Relaxed point defects in Sr4Ga2O6Te (I4/mmm)

Each is one defect in a periodic cell, named by the atoms that it adds and removes. Nearby atoms may have rearranged, and its site needn't be the most stable one. Unless it was free, the lattice is the bulk crystal's, which may come from another functional.

Sr in place of one Ga atom (Ga17O54Sr37Te9, charge -1), relaxed in r2SCAN+rVV10:
117
Lattice="11.6809 0 0 0 11.6809 0 5.8405 5.8405 13.6967" pbc="T T T"
Te 11.681 11.682 0.068
Sr 5.839 1.996 1.932
Sr 9.63 2.05 1.918
Sr 2.056 2.055 1.915
Sr 1.996 5.84 1.931
Sr 5.84 5.841 1.937
Sr 9.685 5.841 1.931
Sr 2.053 9.629 1.917
Sr 9.629 9.63 1.917
Sr 5.839 9.685 1.931
O 2.264 11.682 3.349
O 11.682 2.264 3.35
O 11.68 5.84 3.438
O 11.681 9.417 3.35
O 5.84 11.681 3.439
O 9.418 11.68 3.353
O 5.841 3.938 3.549
O 3.937 5.84 3.549
O 7.743 5.84 3.549
O 5.84 7.743 3.549
Sr 11.682 11.681 3.499
O 3.964 2.019 3.611
O 7.716 2.017 3.61
O 2.018 3.965 3.609
O 9.662 3.964 3.609
O 2.017 7.716 3.61
O 9.662 7.717 3.609
O 3.964 9.662 3.61
O 7.716 9.662 3.609
Ga 11.679 3.998 3.904
Ga 11.678 7.683 3.905
Ga 3.998 11.679 3.905
Ga 7.683 11.678 3.905
Ga 3.927 3.928 3.951
Ga 7.753 3.927 3.951
Ga 3.927 7.752 3.951
Ga 7.752 7.752 3.951
Sr 5.842 5.84 5.535
Sr 9.685 5.841 5.523
Sr 13.675 5.839 5.524
Sr 5.841 9.685 5.524
Sr 9.731 9.731 5.47
Sr 13.632 9.729 5.47
Sr 9.732 13.628 5.469
Sr 13.632 13.631 5.47
Sr 5.841 13.675 5.524
O 3.939 3.94 5.831
O 7.744 3.939 5.831
O 11.68 3.963 5.781
O 3.937 7.745 5.831
O 7.743 7.745 5.831
O 11.681 7.721 5.781
O 3.961 11.681 5.782
O 7.718 11.68 5.782
O 11.682 11.684 5.84
O 9.71 9.71 7.911
O 13.651 9.709 7.912
O 9.709 13.651 7.911
O 13.652 13.652 7.912
O 5.842 5.842 7.969
O 9.723 5.841 7.951
O 13.64 5.841 7.952
O 5.841 9.722 7.952
O 5.841 13.64 7.952
Sr 3.9 3.901 8.235
Sr 7.782 3.901 8.235
Sr 11.682 3.907 8.203
Sr 3.901 7.783 8.235
Sr 7.783 7.783 8.234
Sr 11.681 7.775 8.202
Sr 3.907 11.682 8.203
Sr 7.775 11.681 8.203
Sr 11.681 11.681 8.194
Ga 5.843 5.843 9.833
Ga 9.732 5.842 9.821
Ga 13.633 5.842 9.822
Ga 5.842 9.732 9.822
Ga 9.731 9.731 9.784
Ga 13.631 9.73 9.784
Ga 5.842 13.633 9.822
Ga 9.731 13.631 9.783
Ga 13.632 13.632 9.784
O 11.682 5.841 10.141
O 11.681 9.729 10.125
O 5.841 11.682 10.142
O 9.729 11.681 10.124
O 13.633 11.681 10.125
O 11.681 13.633 10.125
O 7.787 5.841 10.183
O 15.578 5.841 10.183
O 5.842 7.787 10.184
O 9.733 7.79 10.157
O 13.631 7.79 10.158
O 7.79 9.732 10.158
O 15.573 9.732 10.157
O 7.79 13.631 10.158
O 15.573 13.631 10.158
O 5.842 15.578 10.184
O 9.733 15.573 10.156
O 13.631 15.573 10.158
Sr 11.68 11.681 11.732
Sr 7.79 7.788 11.791
Sr 11.682 7.785 11.761
Sr 15.576 7.787 11.791
Sr 7.787 11.682 11.76
Sr 15.577 11.681 11.76
Sr 7.79 15.577 11.791
Sr 11.681 15.578 11.761
Sr 15.576 15.577 11.791
Te 13.614 9.757 13.647
Te 13.613 13.606 13.646
Te 9.748 5.842 13.652
Te 13.618 5.84 13.652
Te 9.749 9.748 13.652
Te 5.839 9.756 13.654
Te 5.835 13.609 13.653
Te 9.754 13.612 13.65

Ga in place of one O atom (Ga19O53Sr36Te9, charge +1), loosely relaxed in r2SCAN+rVV10:
117
Lattice="11.6809 0 0 0 11.6809 0 5.8405 5.8405 13.6967" pbc="T T T"
Te 7.797 7.83 0.005
Te 11.686 7.885 0.016
Te 11.633 0.207 0.353
Sr 9.161 2.287 1.637
Sr 2.192 2.021 1.877
Sr 5.761 1.986 1.92
Sr 1.938 5.834 1.924
Sr 5.83 5.895 1.916
Sr 9.707 5.908 1.915
Sr 5.866 9.709 1.929
Sr 2.024 9.692 1.965
Sr 9.735 9.798 1.981
Ga 11.246 1.29 2.911
O 9.542 12.002 3.279
O 1.972 3.821 3.548
O 9.579 3.916 3.513
O 5.805 4.004 3.516
O 3.869 5.846 3.54
O 11.663 5.78 3.515
O 7.778 5.891 3.546
O 5.86 11.65 3.463
O 3.985 1.972 3.617
O 7.584 2.051 3.579
O 1.964 7.739 3.59
O 5.875 7.792 3.568
O 9.75 7.783 3.577
O 11.705 9.605 3.562
O 3.955 9.657 3.609
O 7.849 9.77 3.595
O 2.213 11.657 3.578
Ga 11.6 3.829 3.731
Ga 3.915 3.922 3.919
Ga 7.692 3.974 3.936
Ga 11.702 7.713 3.93
Ga 3.93 7.75 3.925
Ga 7.805 7.804 3.918
Ga 7.741 11.755 3.868
Ga 4.028 11.63 3.972
Ga 12.099 11.331 4.139
Sr 9.721 5.828 5.484
Sr 13.614 5.766 5.482
Sr 5.835 5.881 5.533
Sr 5.916 9.714 5.532
Sr 9.754 9.693 5.536
Sr 13.741 13.644 5.528
Sr 5.83 13.667 5.538
Sr 9.571 13.709 5.51
O 11.632 3.694 5.638
Sr 13.806 9.529 5.642
O 7.823 11.735 5.747
O 3.887 3.906 5.796
O 7.746 3.934 5.807
O 3.944 7.717 5.813
O 11.703 7.663 5.8
O 7.808 7.802 5.797
O 4.063 11.662 5.836
O 11.92 11.287 5.949
O 9.723 5.818 7.919
O 13.621 5.814 7.928
O 9.685 9.726 7.933
O 9.71 13.64 7.907
O 13.655 13.665 7.921
O 5.855 5.839 7.956
O 5.863 9.714 7.965
O 13.727 9.662 7.993
O 5.853 13.692 7.958
Sr 3.902 3.915 8.234
Sr 7.768 3.921 8.235
Sr 11.671 3.872 8.165
Sr 7.795 7.796 8.23
Sr 11.688 7.775 8.225
Sr 3.92 11.675 8.25
Sr 7.782 11.692 8.213
Sr 3.918 7.773 8.259
Sr 11.708 11.66 8.263
Ga 9.732 5.838 9.791
Ga 13.619 5.837 9.803
Ga 5.85 5.85 9.819
Ga 5.852 9.746 9.841
Ga 9.723 9.739 9.8
Ga 9.72 13.643 9.779
Ga 5.847 13.658 9.825
Ga 13.639 13.65 9.792
Ga 13.645 9.731 9.852
O 11.669 5.84 10.128
O 9.722 7.79 10.142
O 11.674 9.751 10.125
O 5.845 11.709 10.138
O 9.714 11.698 10.127
O 13.632 11.704 10.132
O 11.676 13.655 10.103
O 9.723 15.578 10.147
O 7.79 5.85 10.195
O 15.579 5.85 10.174
O 5.844 7.781 10.194
O 13.623 7.777 10.178
O 7.787 9.746 10.191
O 15.594 9.749 10.201
O 7.787 13.655 10.17
O 15.582 13.665 10.165
O 5.844 15.607 10.227
O 13.63 15.583 10.168
Sr 11.65 7.786 11.748
Sr 11.638 11.753 11.726
Sr 11.669 15.579 11.749
Sr 7.784 7.811 11.787
Sr 15.569 7.806 11.766
Sr 7.773 11.713 11.775
Sr 15.586 11.737 11.77
Sr 7.804 15.584 11.786
Sr 15.559 15.601 11.793
Te 13.465 9.907 13.464
Te 13.567 5.846 13.631
Te 9.732 9.776 13.661
Te 17.484 9.794 13.66
Te 9.732 13.635 13.694
Te 9.72 17.504 13.677

Ga in place of one O atom (Ga19O53Sr36Te9, charge +3), loosely relaxed in r2SCAN+rVV10:
117
Lattice="11.6809 0 0 0 11.6809 0 5.8405 5.8405 13.6967" pbc="T T T"
Te 7.82 3.899 0.047
Te 7.828 7.78 0.045
Te 11.677 7.825 0.049
Te 7.832 11.685 0.044
Te 11.671 3.855 0.052
Te 11.716 11.672 0.15
Sr 2.215 2.156 1.79
Sr 2.233 9.513 1.782
Sr 5.876 1.99 1.916
Sr 1.912 5.841 1.909
Sr 5.844 5.838 1.893
Sr 9.766 5.843 1.914
Sr 5.875 9.693 1.915
Sr 9.663 1.944 2.017
Sr 9.654 9.734 2.012
Ga 12.201 11.664 2.614
O 2.301 11.671 3.049
O 1.862 3.843 3.549
O 3.795 5.837 3.517
O 7.887 5.839 3.517
O 1.875 7.839 3.549
O 5.84 11.686 3.47
O 3.949 2.042 3.581
O 7.728 2.011 3.634
O 9.808 3.822 3.58
O 5.835 3.995 3.573
O 11.672 5.856 3.611
O 5.834 7.68 3.569
O 9.797 7.862 3.582
O 3.961 9.639 3.584
O 7.719 9.672 3.631
O 11.752 10.131 3.636
O 11.757 13.19 3.641
Ga 3.984 11.682 3.843
O 9.569 11.676 3.783
Ga 3.919 3.946 3.921
Ga 7.735 3.948 3.899
Ga 11.679 3.982 3.946
Ga 3.919 7.733 3.92
Ga 7.734 7.733 3.898
Ga 11.68 7.739 3.939
Ga 7.691 11.68 4.014
Ga 11.177 11.678 4.877
Sr 9.702 5.848 5.548
Sr 13.73 9.643 5.48
Sr 5.79 9.699 5.539
Sr 5.79 13.662 5.539
Sr 13.723 13.722 5.482
Sr 5.832 5.84 5.564
Sr 13.649 5.847 5.551
Sr 9.473 9.487 5.612
Sr 9.479 13.881 5.613
O 3.806 11.683 5.703
O 11.654 3.805 5.789
O 3.842 3.943 5.789
O 7.772 3.987 5.79
O 3.846 7.737 5.789
O 7.767 7.697 5.79
O 11.656 7.887 5.786
O 7.555 11.679 5.86
O 13.631 5.842 7.942
O 13.62 9.764 7.9
O 13.616 13.595 7.9
O 5.81 5.84 7.974
O 9.721 5.844 7.956
O 5.805 9.67 7.952
O 9.689 9.731 7.955
O 9.691 13.631 7.956
O 5.806 13.691 7.952
Sr 3.883 3.908 8.249
Sr 11.672 3.884 8.239
Sr 3.885 7.775 8.249
Sr 11.673 7.802 8.235
Sr 3.871 11.682 8.203
Sr 7.748 3.928 8.285
Sr 7.746 7.755 8.285
Sr 7.752 11.682 8.26
Sr 11.64 11.681 8.303
Ga 5.811 5.841 9.842
Ga 9.743 5.843 9.835
Ga 13.619 5.841 9.812
Ga 5.816 9.726 9.823
Ga 9.711 9.733 9.828
Ga 13.626 9.738 9.779
Ga 5.816 13.636 9.823
Ga 9.712 13.63 9.83
Ga 13.624 13.623 9.78
O 13.625 7.8 10.139
O 11.676 9.747 10.126
O 5.822 11.682 10.146
O 13.628 11.68 10.136
O 11.676 13.613 10.128
O 13.623 15.562 10.137
O 7.773 5.841 10.188
O 11.688 5.842 10.161
O 15.554 5.84 10.227
O 5.823 7.77 10.233
O 9.731 7.791 10.167
O 7.76 9.727 10.176
O 15.561 9.733 10.169
O 9.724 11.68 10.163
O 7.761 13.635 10.175
O 15.559 13.629 10.168
O 5.823 15.591 10.233
O 9.732 15.573 10.165
Sr 7.812 7.802 11.774
Sr 11.7 7.795 11.769
Sr 15.53 7.818 11.793
Sr 7.762 11.68 11.778
Sr 11.716 11.678 11.768
Sr 15.567 11.68 11.776
Sr 15.529 15.544 11.79
Sr 7.814 15.559 11.771
Sr 11.699 15.567 11.768
Te 9.774 5.835 13.626
Te 9.788 9.786 13.626
Te 9.775 13.58 13.626

Ga in place of one O atom (Ga19O53Sr36Te9, charge -1), loosely relaxed in r2SCAN+rVV10:
117
Lattice="11.6809 0 0 0 11.6809 0 5.8405 5.8405 13.6967" pbc="T T T"
Te 3.875 7.789 0.002
Te 7.806 7.794 0.001
Te 11.681 7.793 0.036
Sr 2.259 1.953 1.697
Sr 9.415 1.963 1.692
Sr 5.838 1.954 1.911
Sr 1.951 5.808 1.939
Sr 9.727 5.815 1.936
Sr 5.839 5.884 1.916
Sr 5.84 9.699 1.919
Sr 1.953 9.777 1.944
Sr 9.734 9.785 1.945
Ga 11.678 1.911 3.203
O 2.089 3.847 3.546
O 9.58 3.856 3.539
O 5.838 3.97 3.481
O 3.901 5.88 3.549
O 7.776 5.887 3.548
O 11.679 5.864 3.486
O 11.683 9.701 3.489
O 5.839 11.619 3.476
O 2.107 11.739 3.536
O 9.579 11.752 3.539
O 4.028 1.958 3.58
O 7.649 1.958 3.577
O 1.944 7.786 3.56
O 5.841 7.791 3.555
O 9.739 7.791 3.56
O 3.904 9.695 3.557
O 7.781 9.701 3.554
Ga 3.948 3.922 3.912
Ga 7.724 3.926 3.91
Ga 3.9 7.787 3.908
Ga 7.783 7.791 3.907
Ga 11.682 7.785 3.906
Ga 3.954 11.662 3.913
Ga 7.728 11.668 3.91
Ga 11.669 4.027 4.029
Ga 11.693 11.516 4.076
Sr 5.84 5.869 5.52
Sr 9.703 5.884 5.526
Sr 13.654 5.878 5.527
Sr 5.843 9.713 5.516
Sr 9.694 9.68 5.534
Sr 13.675 9.671 5.539
Sr 5.84 13.633 5.51
Sr 9.548 13.641 5.498
Sr 13.812 13.637 5.5
O 3.965 3.909 5.797
O 7.711 3.911 5.796
O 3.917 7.783 5.797
O 7.767 7.789 5.796
O 11.683 7.773 5.78
O 3.975 11.676 5.796
O 7.707 11.677 5.794
O 11.674 4.304 5.882
O 11.689 11.2 5.91
O 9.688 5.87 7.942
O 13.676 5.872 7.944
O 9.668 9.698 7.945
O 13.699 9.693 7.949
O 5.84 13.63 7.924
O 9.735 13.623 7.903
O 13.626 13.625 7.904
O 5.841 5.833 7.962
O 5.841 9.739 7.958
Sr 3.914 3.915 8.226
Sr 7.765 3.915 8.225
Sr 11.68 3.919 8.215
Sr 3.909 7.785 8.235
Sr 7.773 7.786 8.235
Sr 11.682 7.786 8.204
Sr 3.913 11.661 8.224
Sr 7.767 11.662 8.222
Sr 11.681 11.651 8.223
Ga 5.842 5.835 9.848
Ga 9.727 5.843 9.808
Ga 13.637 5.844 9.81
Ga 5.842 9.739 9.842
Ga 9.722 9.729 9.81
Ga 13.641 9.73 9.813
Ga 5.839 13.627 9.789
Ga 9.727 13.627 9.777
Ga 13.632 13.627 9.778
O 11.681 5.836 10.123
O 5.841 7.788 10.14
O 11.681 9.738 10.114
O 5.84 11.699 10.14
O 9.731 11.683 10.135
O 13.629 11.683 10.135
O 7.791 13.627 10.137
O 11.68 13.626 10.127
O 15.569 13.627 10.137
O 5.84 15.555 10.143
O 9.733 15.569 10.133
O 13.628 15.57 10.135
O 7.791 5.831 10.163
O 15.572 5.832 10.164
O 9.735 7.787 10.165
O 13.628 7.787 10.17
O 7.786 9.743 10.17
O 15.577 9.743 10.172
Sr 11.679 7.788 11.745
Sr 11.679 11.706 11.741
Sr 11.68 15.55 11.741
Sr 7.779 7.789 11.753
Sr 15.586 7.789 11.753
Sr 7.778 11.697 11.772
Sr 15.582 11.697 11.773
Sr 7.781 15.56 11.77
Sr 15.581 15.561 11.771
Te 5.837 5.864 13.59
Te 5.835 9.719 13.61
Te 9.782 9.788 13.619
Te 13.585 9.78 13.617
Te 9.79 17.475 13.621
Te 13.585 17.486 13.624

Ga in place of one Te atom (Ga19O54Sr36Te8, charge +1), loosely relaxed in r2SCAN+rVV10:
117
Lattice="11.6809 0 0 0 11.6809 0 5.8405 5.8405 13.6967" pbc="T T T"
Ga 11.662 0 0
Te 0.014 3.722 0
Te 3.873 3.881 0
Te 7.785 7.805 0
Te 0.005 7.959 0
Te 7.956 11.675 0
Sr 5.836 1.964 1.935
Sr 1.959 5.842 1.934
Sr 5.838 5.842 1.916
Sr 9.716 5.842 1.935
Sr 5.836 9.72 1.934
Sr 1.95 1.958 2.01
Sr 9.718 1.956 2.012
Sr 1.949 9.725 2.01
Sr 9.718 9.726 2.011
O 5.838 3.899 3.536
O 3.894 5.842 3.536
O 7.781 5.842 3.535
O 11.679 5.842 3.503
O 5.837 7.786 3.535
O 5.835 11.683 3.502
O 3.902 1.954 3.559
O 7.769 1.955 3.562
O 11.676 1.973 3.585
O 1.951 3.908 3.559
O 9.725 3.908 3.561
O 1.95 7.776 3.56
O 9.724 7.775 3.561
O 3.902 9.731 3.559
O 7.77 9.728 3.561
O 11.675 9.71 3.585
O 1.965 11.683 3.583
O 9.702 11.682 3.586
Ga 3.901 3.904 3.91
Ga 7.775 3.905 3.91
Ga 11.679 3.91 3.914
Ga 3.901 7.78 3.909
Ga 7.774 7.778 3.91
Ga 11.677 7.773 3.914
Ga 3.903 11.683 3.914
Ga 7.765 11.682 3.915
Ga 11.673 11.681 3.859
Sr 5.838 5.841 5.511
Sr 9.729 5.841 5.503
Sr 13.628 5.841 5.502
Sr 5.836 9.733 5.502
Sr 9.735 9.74 5.503
Sr 13.617 9.74 5.501
Sr 5.836 13.631 5.502
Sr 9.736 13.622 5.502
Sr 13.617 13.622 5.5
O 11.676 11.682 5.747
O 3.905 3.909 5.777
O 7.77 3.91 5.778
O 11.678 3.926 5.777
O 3.905 7.775 5.777
O 7.769 7.774 5.777
O 11.677 7.758 5.777
O 3.918 11.683 5.777
O 7.751 11.682 5.777
O 5.835 5.838 7.95
O 9.758 5.839 7.921
O 13.591 5.839 7.919
O 9.742 9.745 7.92
O 13.607 9.746 7.919
O 5.836 9.762 7.92
O 5.836 13.595 7.919
O 9.742 13.611 7.92
O 13.607 13.611 7.918
Sr 3.893 3.898 8.194
Sr 7.775 3.899 8.196
Sr 11.675 3.89 8.194
Sr 3.893 7.781 8.194
Sr 7.774 7.78 8.196
Sr 11.674 7.788 8.194
Sr 3.886 11.68 8.193
Sr 7.785 11.68 8.194
Sr 11.675 11.679 8.186
Ga 5.832 5.839 9.838
Ga 9.742 5.839 9.783
Ga 13.605 5.839 9.782
Ga 5.836 9.748 9.782
Ga 9.738 9.741 9.788
Ga 13.613 9.742 9.786
Ga 5.836 13.611 9.781
Ga 9.738 13.616 9.787
Ga 13.613 13.616 9.785
O 7.804 5.838 10.114
O 15.541 5.838 10.111
O 5.833 7.811 10.112
O 9.74 7.791 10.138
O 13.608 7.792 10.136
O 7.788 9.745 10.137
O 15.563 9.745 10.135
O 7.788 13.613 10.137
O 15.563 13.613 10.135
O 5.833 15.548 10.112
O 9.741 15.567 10.137
O 13.608 15.566 10.135
O 11.674 5.838 10.194
O 11.675 9.734 10.161
O 5.836 11.679 10.193
O 9.731 11.679 10.161
O 13.62 11.679 10.159
O 11.676 13.623 10.16
Sr 7.789 7.796 11.686
Sr 15.558 7.795 11.685
Sr 7.789 15.563 11.686
Sr 15.558 15.564 11.686
Sr 11.675 7.801 11.762
Sr 7.797 11.679 11.762
Sr 11.678 11.68 11.779
Sr 15.555 11.679 11.76
Sr 11.675 15.557 11.761
Te 9.562 5.843 13.695
Te 13.623 9.721 13.695
Te 9.715 13.639 13.695

Ga in place of one Te atom (Ga19O54Sr36Te8, charge +3), loosely relaxed in r2SCAN+rVV10:
117
Lattice="11.6809 0 0 0 11.6809 0 5.8405 5.8405 13.6967" pbc="T T T"
Te 8.084 0.01 0.001
Te 11.664 3.71 0.001
Te 3.892 3.887 0
Te 7.772 3.892 0
Te 3.901 7.771 0
Te 7.777 7.784 0.002
Te 11.668 8.006 0.002
Sr 1.973 1.976 2.022
Sr 5.842 1.957 1.954
Sr 9.694 2 2.048
Sr 1.953 5.843 1.952
Sr 5.837 5.843 1.969
Sr 9.719 5.845 1.957
Sr 1.978 9.71 2.027
Sr 5.845 9.726 1.959
Sr 9.69 9.684 2.059
O 3.904 1.952 3.548
O 11.678 1.953 3.541
O 1.947 3.906 3.547
O 5.836 3.895 3.537
O 3.889 5.843 3.538
O 7.781 5.842 3.538
O 11.681 5.844 3.506
O 1.949 7.78 3.55
O 5.836 7.789 3.538
O 11.678 9.731 3.546
O 1.946 11.683 3.537
O 5.843 11.684 3.507
O 9.726 11.683 3.548
O 7.77 1.956 3.562
O 9.728 3.918 3.566
O 9.727 7.768 3.571
O 3.907 9.735 3.553
O 7.768 9.73 3.57
Ga 3.898 3.903 3.912
Ga 7.773 3.908 3.92
Ga 11.682 3.907 3.915
Ga 3.899 7.782 3.914
Ga 7.771 7.775 3.922
Ga 11.682 7.779 3.918
Ga 3.903 11.685 3.913
Ga 7.776 11.684 3.921
Ga 11.677 11.683 3.917
Sr 5.834 5.841 5.509
Sr 9.729 5.842 5.507
Sr 13.629 5.843 5.502
Sr 5.837 9.732 5.508
Sr 9.728 9.731 5.522
Sr 13.627 9.734 5.512
Sr 5.837 13.632 5.505
Sr 9.729 13.632 5.518
Sr 13.626 13.63 5.507
O 3.894 3.899 5.772
O 7.776 3.903 5.778
O 11.682 3.904 5.772
O 3.895 7.787 5.774
O 7.774 7.78 5.78
O 11.682 7.782 5.775
O 3.9 11.683 5.771
O 7.777 11.683 5.777
O 11.677 11.682 5.774
O 5.833 5.837 7.923
O 9.737 5.839 7.927
O 13.615 5.84 7.918
O 5.838 9.739 7.925
O 9.73 9.734 7.925
O 13.612 9.738 7.918
O 5.839 13.619 7.921
O 9.731 13.622 7.922
O 13.612 13.617 7.914
Sr 3.884 3.889 8.174
Sr 7.784 3.891 8.185
Sr 11.675 3.889 8.189
Sr 3.885 7.789 8.179
Sr 7.782 7.786 8.189
Sr 11.674 7.788 8.192
Sr 3.885 11.679 8.189
Sr 7.785 11.68 8.194
Sr 11.671 11.678 8.188
Ga 5.832 5.838 9.78
Ga 9.739 5.839 9.784
Ga 13.612 5.839 9.775
Ga 5.837 9.742 9.782
Ga 9.734 9.738 9.785
Ga 13.609 9.743 9.777
Ga 5.838 13.614 9.777
Ga 9.736 13.617 9.782
Ga 13.609 13.611 9.771
O 15.562 5.838 10.149
O 9.74 7.786 10.149
O 13.607 7.791 10.135
O 7.784 9.741 10.149
O 15.564 9.753 10.131
O 7.785 13.616 10.146
O 15.564 13.604 10.124
O 5.834 15.567 10.15
O 9.744 15.57 10.143
O 13.605 15.565 10.125
O 7.782 5.837 10.159
O 11.68 5.838 10.19
O 5.833 7.788 10.157
O 11.672 9.73 10.16
O 5.837 11.679 10.189
O 9.725 11.678 10.159
O 13.618 11.677 10.157
O 11.673 13.624 10.156
Sr 15.531 7.837 11.648
Sr 15.528 15.52 11.637
Sr 7.811 7.812 11.674
Sr 11.678 7.793 11.743
Sr 7.79 11.68 11.744
Sr 11.675 11.68 11.726
Sr 15.556 11.681 11.738
Sr 7.816 15.546 11.668
Sr 11.682 15.56 11.737
Te 9.587 5.852 13.694
Ga 17.357 17.487 13.695

Ga in place of one Te atom (Ga19O54Sr36Te8, charge +2, atomic moments summing to 0.4 μB), loosely relaxed in r2SCAN+rVV10:
117
Lattice="11.6809 0 0 0 11.6809 0 5.8405 5.8405 13.6967" pbc="T T T"
Te 11.666 3.705 -0.001
Te 3.874 3.884 0
Te 3.87 7.803 0.001
Te 7.79 7.805 0
Te 11.674 8 0.001
Te 3.744 11.672 0
Te 8.057 11.666 0.002
Ga 11.554 11.656 -0.001
Sr 5.84 1.967 1.941
Sr 1.96 5.843 1.939
Sr 5.833 5.84 1.919
Sr 9.712 5.843 1.942
Sr 5.84 9.718 1.941
Sr 1.978 1.977 2.005
Sr 9.696 1.996 2.03
Sr 1.981 9.707 2.009
Sr 9.691 9.688 2.035
O 11.679 1.954 3.548
O 5.835 3.897 3.541
O 3.888 5.842 3.542
O 7.779 5.842 3.537
O 11.681 5.844 3.507
O 5.835 7.787 3.538
O 11.678 9.731 3.549
O 1.947 11.683 3.543
O 5.842 11.684 3.506
O 3.902 1.951 3.557
O 7.772 1.956 3.567
O 1.948 3.904 3.555
O 9.728 3.915 3.57
O 1.949 7.781 3.557
O 9.726 7.771 3.571
O 3.905 9.735 3.559
O 7.769 9.729 3.569
O 9.725 11.684 3.552
Ga 3.9 3.905 3.911
Ga 7.771 3.91 3.915
Ga 11.681 3.907 3.913
Ga 3.901 7.779 3.91
Ga 7.768 7.773 3.915
Ga 11.681 7.779 3.913
Ga 3.902 11.683 3.911
Ga 7.776 11.683 3.915
Ga 11.677 11.683 3.912
Sr 5.834 5.841 5.502
Sr 9.729 5.842 5.504
Sr 13.627 5.842 5.501
Sr 5.837 9.733 5.503
Sr 9.728 9.732 5.515
Sr 13.626 9.734 5.509
Sr 5.838 13.631 5.502
Sr 9.729 13.632 5.514
Sr 13.626 13.629 5.508
O 3.895 3.899 5.775
O 7.775 3.906 5.778
O 11.682 3.906 5.774
O 3.896 7.785 5.775
O 7.773 7.778 5.778
O 11.681 7.779 5.774
O 3.901 11.683 5.772
O 7.775 11.683 5.775
O 11.677 11.683 5.773
O 5.833 5.838 7.922
O 9.738 5.839 7.925
O 13.612 5.84 7.92
O 5.839 9.742 7.923
O 9.731 9.735 7.922
O 13.611 9.741 7.918
O 5.838 13.616 7.922
O 9.733 13.621 7.921
O 13.611 13.614 7.917
Sr 3.885 3.889 8.182
Sr 7.783 3.892 8.187
Sr 11.674 3.89 8.193
Sr 3.886 7.79 8.182
Sr 7.782 7.786 8.188
Sr 11.675 7.788 8.194
Sr 3.886 11.679 8.193
Sr 7.784 11.68 8.195
Sr 11.672 11.679 8.194
Ga 5.833 5.838 9.783
Ga 9.739 5.839 9.786
Ga 13.613 5.839 9.78
Ga 5.837 9.742 9.784
Ga 9.737 9.741 9.787
Ga 13.607 9.746 9.782
Ga 5.837 13.615 9.782
Ga 9.738 13.615 9.786
Ga 13.607 13.611 9.779
O 15.562 5.838 10.144
O 5.835 7.789 10.149
O 9.739 7.786 10.14
O 13.609 7.792 10.13
O 7.785 9.74 10.141
O 15.565 9.75 10.126
O 7.786 13.617 10.14
O 15.564 13.607 10.124
O 5.834 15.567 10.147
O 9.741 15.571 10.137
O 13.607 15.566 10.126
O 7.783 5.837 10.153
O 11.679 5.839 10.19
O 11.672 9.732 10.157
O 5.838 11.68 10.19
O 9.725 11.678 10.155
O 13.616 11.678 10.158
O 11.672 13.624 10.156
Sr 7.816 7.813 11.69
Sr 15.534 7.833 11.666
Sr 7.819 15.544 11.687
Sr 15.528 15.525 11.661
Sr 11.677 7.802 11.756
Sr 7.798 11.68 11.758
Sr 11.671 11.679 11.776
Sr 15.55 11.679 11.753
Sr 11.677 15.555 11.754
Te 13.636 9.725 13.694
